Relaxed structures: Pnma YF3(010) on I4/mmm Ca4As2O(001)

3 cells of YF3(010) on 4 of Ca4As2O(001), with [100] along [1-10]; the film is strained by +0.6% and −1.6% in the plane and +0.4% along its normal. The learned potential PET-MAD placed the film on the substrate, for up to three pairs of terminations. DFT then relaxed up to 6 Å on each side of the interface, with the rest of the substrate held and the rest of the film rigid, and the same atoms of each slab alone.

The interface (24 As, 48 Ca, 108 F, 12 O and 36 Y atoms), relaxed in r2SCAN+rVV10:
228
Lattice="4.5304 4.5304 0 -9.0607 9.0607 0 0 0 56" pbc="T T F"
Ca 0.002 0.004 6.979
Ca -4.529 4.535 6.979
Ca 0.002 4.535 6.979
Ca -4.529 9.065 6.979
As 2.263 2.263 7.385
As -2.268 6.793 7.385
As 2.263 6.793 7.385
As -2.268 11.324 7.385
Ca -0.003 2.265 9.5
Ca -2.268 4.53 9.497
O -0.001 4.529 9.45
Ca 2.263 4.53 9.497
O 4.53 4.529 9.45
Ca -4.533 6.796 9.5
Ca -0.003 6.795 9.5
Ca -6.798 9.061 9.497
O -4.531 9.06 9.45
Ca -2.268 9.061 9.497
O -0.001 9.06 9.45
Ca -4.533 11.326 9.5
As -2.265 2.265 11.598
As 2.265 2.265 11.598
As -6.796 6.796 11.598
As -2.265 6.796 11.598
Ca 0 0 12.127
Ca -4.53 4.53 12.127
Ca 0 4.53 12.127
Ca -4.53 9.061 12.127
Ca -2.265 2.265 14.543
Ca 2.265 2.265 14.543
Ca -6.795 6.795 14.543
Ca -2.265 6.796 14.543
As 0 0 15.072
As -4.53 4.53 15.072
As 0 4.53 15.072
As -4.53 9.061 15.072
O -2.265 2.265 17.174
Ca 0 2.265 17.174
O 2.265 2.265 17.174
Ca -2.265 4.53 17.174
Ca 2.265 4.53 17.174
O -6.795 6.795 17.174
Ca -4.53 6.796 17.174
O -2.265 6.796 17.174
Ca 0 6.795 17.174
Ca -6.795 9.061 17.174
Ca -2.265 9.061 17.174
Ca -4.53 11.326 17.174
As 0 0 19.277
As -4.53 4.53 19.277
As 0 4.53 19.277
As -4.53 9.061 19.277
Ca -2.265 2.265 19.806
Ca 2.265 2.265 19.806
Ca -6.795 6.795 19.806
Ca -2.265 6.796 19.806
Ca 0 0 22.222
Ca -4.53 4.53 22.222
Ca 0 4.53 22.222
Ca -4.53 9.061 22.222
As -2.265 2.265 22.751
As 2.265 2.265 22.751
As -6.795 6.795 22.751
As -2.265 6.796 22.751
O -0.009 0.022 24.817
Ca 0.012 2.273 24.804
Ca -2.25 4.522 24.849
O 0.02 4.523 24.814
Ca 2.271 4.543 24.806
Ca 0 6.781 24.842
Ca -6.811 9.061 24.843
Ca -4.539 11.344 24.848
Ca -4.525 6.791 24.915
O -4.537 9.06 24.915
Ca -2.272 9.069 24.911
O -0.003 9.056 24.912
As -2.224 2.283 26.96
As 2.279 2.312 26.959
As -2.167 6.684 26.972
As -2.373 11.418 26.964
Ca -0.11 0.119 27.409
Ca 0.109 4.421 27.408
Ca 0.067 8.915 27.389
Ca -4.681 9.148 27.391
F 0.205 1.64 29.259
F -3.194 4.834 29.28
F 1.603 4.751 29.259
F -5.381 7.912 29.345
F -1.192 8.249 29.343
F -4.246 10.437 29.286
F -0.751 4.016 29.939
F -5.07 12.881 29.944
Y -1.732 1.883 30.329
Y 1.858 2.828 30.342
Y -1.461 6.119 30.256
Y -7.502 7.639 30.288
F 0.655 7.034 30.521
F -6.581 9.751 30.544
F -3.5 6.89 30.718
F -2.2 10.128 30.738
Y -4.636 4.795 30.857
Y -4.29 8.987 30.856
F 0.198 2.013 31.685
F 1.986 4.76 31.683
F -2.643 4.768 31.799
F -4.329 10.978 31.806
F -5.804 7.723 31.911
F -1.367 7.81 31.906
F -2.052 2.49 32.646
F 2.46 2.511 32.65
F -0.463 5.495 32.62
F -8.123 8.625 32.615
F -4.979 5.494 32.871
F -3.593 8.642 32.87
Y 0.965 1.385 33.925
Y 1.355 5.527 33.924
F 0.213 3.505 34.001
Y -1.99 4.378 33.969
F 3.477 4.774 33.998
F -2.8 6.508 34.005
F 0.474 7.782 33.976
F -5.84 9.564 33.975
F -2.582 10.823 34.004
Y -4.714 11.63 33.974
Y -5.109 7.413 34.068
Y -1.676 8.509 34.066
F -1.989 2.495 35.272
F 2.463 2.573 35.269
F -5.009 5.516 35.272
F -0.557 5.593 35.269
F -8.03 8.536 35.272
F -3.577 8.614 35.269
F 1.715 4.843 36.149
F -1.305 7.863 36.149
F -4.325 10.883 36.149
F 0.287 1.744 36.151
F -2.733 4.764 36.151
F -5.753 7.785 36.151
Y -1.614 1.808 37.425
Y 1.788 2.942 37.425
F -0.468 3.823 37.425
F 3.794 4.09 37.425
Y -4.634 4.828 37.425
Y -1.233 5.962 37.425
F -3.489 6.843 37.425
F 0.774 7.11 37.425
Y -7.655 7.848 37.425
Y -4.253 8.982 37.425
F -6.509 9.864 37.425
F -2.247 10.131 37.425
F 0.285 1.745 38.701
F -2.735 4.765 38.701
F 1.715 4.844 38.7
F -5.755 7.785 38.701
F -1.305 7.864 38.7
F -4.325 10.884 38.7
F -1.987 2.496 39.58
F 2.462 2.575 39.581
F -5.007 5.516 39.58
F -0.558 5.596 39.581
F -8.027 8.536 39.58
F -3.578 8.616 39.581
Y 0.962 1.377 40.855
F 0.198 3.516 40.855
Y -2.058 4.397 40.855
F 3.484 4.759 40.856
Y 1.342 5.53 40.855
F -2.822 6.536 40.855
Y -5.078 7.417 40.855
F 0.464 7.779 40.856
Y -1.678 8.55 40.855
F -5.842 9.556 40.855
F -2.556 10.799 40.856
Y -4.698 11.57 40.855
F -1.989 2.495 42.133
F 2.463 2.573 42.13
F -5.009 5.516 42.133
F -0.557 5.593 42.13
F -8.03 8.536 42.133
F -3.577 8.614 42.13
F 0.287 1.744 43.012
F -2.733 4.764 43.012
F 1.715 4.843 43.01
F -5.753 7.785 43.012
F -1.305 7.863 43.01
F -4.325 10.883 43.01
Y -1.609 1.804 44.294
Y 1.775 2.951 44.294
F -0.47 3.826 44.282
F 3.797 4.087 44.285
Y -4.629 4.825 44.294
Y -1.245 5.971 44.294
F -3.49 6.846 44.282
F 0.777 7.107 44.285
Y -7.649 7.845 44.294
Y -4.265 8.991 44.294
F -6.511 9.866 44.282
F -2.244 10.127 44.285
F 0.286 1.765 45.584
F -2.734 4.785 45.584
F 1.738 4.845 45.583
F -5.755 7.805 45.584
F -1.282 7.866 45.583
F -4.303 10.886 45.583
F -2.022 2.523 46.426
F 2.494 2.539 46.427
F -5.043 5.544 46.426
F -0.526 5.559 46.427
F -8.063 8.564 46.426
F -3.547 8.579 46.427
Y 1.044 1.337 47.742
Y -1.976 4.357 47.742
Y 1.308 5.602 47.741
Y -4.996 7.377 47.742
Y -1.712 8.623 47.741
Y -4.733 11.643 47.741
F 0.255 3.459 47.773
F 3.428 4.811 47.775
F -2.765 6.479 47.773
F 0.408 7.831 47.775
F -5.785 9.499 47.773
F -2.612 10.852 47.775
F -2.076 2.52 49.01
F -5.097 5.54 49.01
F -0.528 5.5 49.011
F -3.549 8.52 49.011
F -8.117 8.561 49.01
F -6.569 11.54 49.011

The strained slab of Pnma YF3(010) alone (108 F and 36 Y atoms), relaxed in r2SCAN+rVV10:
144
Lattice="4.5304 4.5304 0 -9.0607 9.0607 0 0 0 33.6" pbc="T T F"
F 0.254 1.854 6.955
F 1.816 4.823 6.955
F -2.766 4.875 6.955
F -1.204 7.844 6.955
F -5.786 7.894 6.955
F -4.223 10.863 6.955
Y -1.576 1.737 8.216
Y 1.698 2.993 8.216
F -0.521 3.896 8.181
F 3.858 4.047 8.181
Y -4.595 4.758 8.216
Y -1.321 6.014 8.216
F -3.541 6.917 8.182
F 0.838 7.068 8.18
Y -7.615 7.778 8.216
Y -4.341 9.034 8.216
F -6.561 9.937 8.181
F -2.182 10.088 8.181
F 0.258 1.795 9.529
F -2.762 4.815 9.529
F 1.757 4.827 9.529
F -5.782 7.836 9.529
F -1.262 7.847 9.53
F -4.284 10.868 9.529
F -2.007 2.51 10.36
F 2.472 2.562 10.359
F -5.026 5.531 10.36
F -0.548 5.583 10.359
F -8.047 8.551 10.36
F -3.568 8.603 10.359
Y 0.988 1.379 11.657
F 0.211 3.525 11.663
Y -2.033 4.399 11.657
F 3.487 4.78 11.663
Y 1.34 5.556 11.656
F -2.809 6.546 11.663
Y -5.053 7.419 11.657
F 0.467 7.801 11.664
Y -1.68 8.577 11.657
F -5.829 9.566 11.663
F -2.553 10.821 11.664
Y -4.7 11.597 11.656
F -1.984 2.509 12.932
F 2.469 2.587 12.929
F -5.004 5.529 12.932
F -0.551 5.607 12.929
F -8.024 8.55 12.932
F -3.572 8.627 12.929
F 0.293 1.758 13.811
F -2.727 4.778 13.811
F 1.721 4.856 13.809
F -5.748 7.798 13.811
F -1.3 7.877 13.809
F -4.32 10.897 13.809
Y -1.609 1.821 15.085
Y 1.793 2.956 15.086
F -0.463 3.837 15.085
F 3.8 4.104 15.085
Y -4.629 4.841 15.085
Y -1.227 5.976 15.086
F -3.483 6.857 15.085
F 0.779 7.124 15.085
Y -7.649 7.862 15.085
Y -4.247 8.996 15.086
F -6.503 9.877 15.085
F -2.241 10.144 15.085
F 0.291 1.759 16.361
F -2.729 4.779 16.361
F 1.721 4.857 16.36
F -5.749 7.799 16.361
F -1.299 7.878 16.36
F -4.32 10.898 16.36
F -1.981 2.509 17.24
F 2.468 2.589 17.242
F -5.002 5.529 17.24
F -0.552 5.609 17.242
F -8.022 8.55 17.24
F -3.573 8.63 17.242
Y 0.968 1.39 18.516
F 0.204 3.529 18.515
Y -2.052 4.41 18.516
F 3.49 4.772 18.516
Y 1.348 5.543 18.516
F -2.817 6.55 18.515
Y -5.073 7.431 18.516
F 0.47 7.793 18.516
Y -1.673 8.564 18.516
F -5.837 9.57 18.515
F -2.551 10.813 18.516
Y -4.693 11.584 18.516
F -1.984 2.509 19.793
F 2.469 2.587 19.79
F -5.004 5.529 19.793
F -0.551 5.607 19.79
F -8.024 8.55 19.793
F -3.572 8.627 19.79
F 0.293 1.758 20.672
F -2.727 4.778 20.672
F 1.721 4.856 20.671
F -5.748 7.798 20.672
F -1.3 7.877 20.671
F -4.32 10.897 20.671
F -0.465 3.84 21.942
F 3.803 4.101 21.945
F -3.485 6.86 21.942
F 0.782 7.121 21.945
F -6.505 9.88 21.942
F -2.238 10.141 21.945
Y -1.603 1.818 21.954
Y 1.781 2.964 21.954
Y -4.624 4.838 21.954
Y -1.239 5.985 21.954
Y -7.644 7.859 21.954
Y -4.259 9.005 21.954
F 0.291 1.778 23.245
F -2.729 4.799 23.245
F 1.743 4.859 23.244
F -5.749 7.819 23.245
F -1.277 7.879 23.244
F -4.297 10.9 23.244
F -2.017 2.537 24.087
F 2.499 2.552 24.087
F -5.037 5.558 24.087
F -0.521 5.572 24.087
F -8.057 8.578 24.087
F -3.541 8.593 24.087
Y 1.05 1.35 25.402
F 0.261 3.473 25.433
Y -1.97 4.371 25.402
F 3.434 4.825 25.435
Y 1.313 5.616 25.401
F -2.759 6.493 25.433
Y -4.991 7.391 25.402
F 0.414 7.845 25.435
Y -1.707 8.636 25.401
F -5.78 9.513 25.433
F -2.606 10.865 25.435
Y -4.727 11.656 25.401
F -2.071 2.534 26.671
F -0.523 5.514 26.672
F -5.091 5.554 26.671
F -3.543 8.534 26.672
F -8.111 8.574 26.671
F -6.563 11.554 26.672
